Relaxed crystal structures

HfTi3 (P6/mmm), relaxed in r2SCAN:
{"group": "P6/mmm", "cell": {"a": 9.413, "c": 2.92}, "sites": [["Hf", "3f", 0.5, 0, 0], ["Ti", "1a", 0, 0, 0], ["Ti", "2d", "1/3", "2/3", 0.5], ["Ti", "6m", 0.1639, 0.3278, 0.5]]}

HfTi3 (P6/mmm), no spin, relaxed in r2SCAN:
{"group": "P6/mmm", "cell": {"a": 9.32, "c": 2.939}, "sites": [["Hf", "3f", 0.5, 0, 0], ["Ti", "1a", 0, 0, 0], ["Ti", "2d", "1/3", "2/3", 0.5], ["Ti", "6m", 0.1639, 0.3278, 0.5]]}

Ti6Ge5 (Ibam), relaxed in LDA:
{"group": "Ibam", "cell": {"a": 7.803, "b": 16.628, "c": 5.108}, "sites": [["Ti", "8g", 0, 0.3084, 0.25], ["Ti", "8j", 0.1131, 0.1418, 0], ["Ti", "8j", 0.2418, 0.4369, 0], ["Ge", "4a", 0, 0, 0.25], ["Ge", "8j", 0.098, 0.568, 0], ["Ge", "8j", 0.2008, 0.7891, 0]]}

Ti6BeBi2 (P-62m), relaxed in r2SCAN:
{"group": "P-62m", "cell": {"a": 7.187, "c": 3.658}, "sites": [["Ti", "3f", 0.3713, 0, 0], ["Ti", "3g", 0.7788, 0, 0.5], ["Be", "1a", 0, 0, 0], ["Bi", "2d", "1/3", "2/3", 0.5]]}
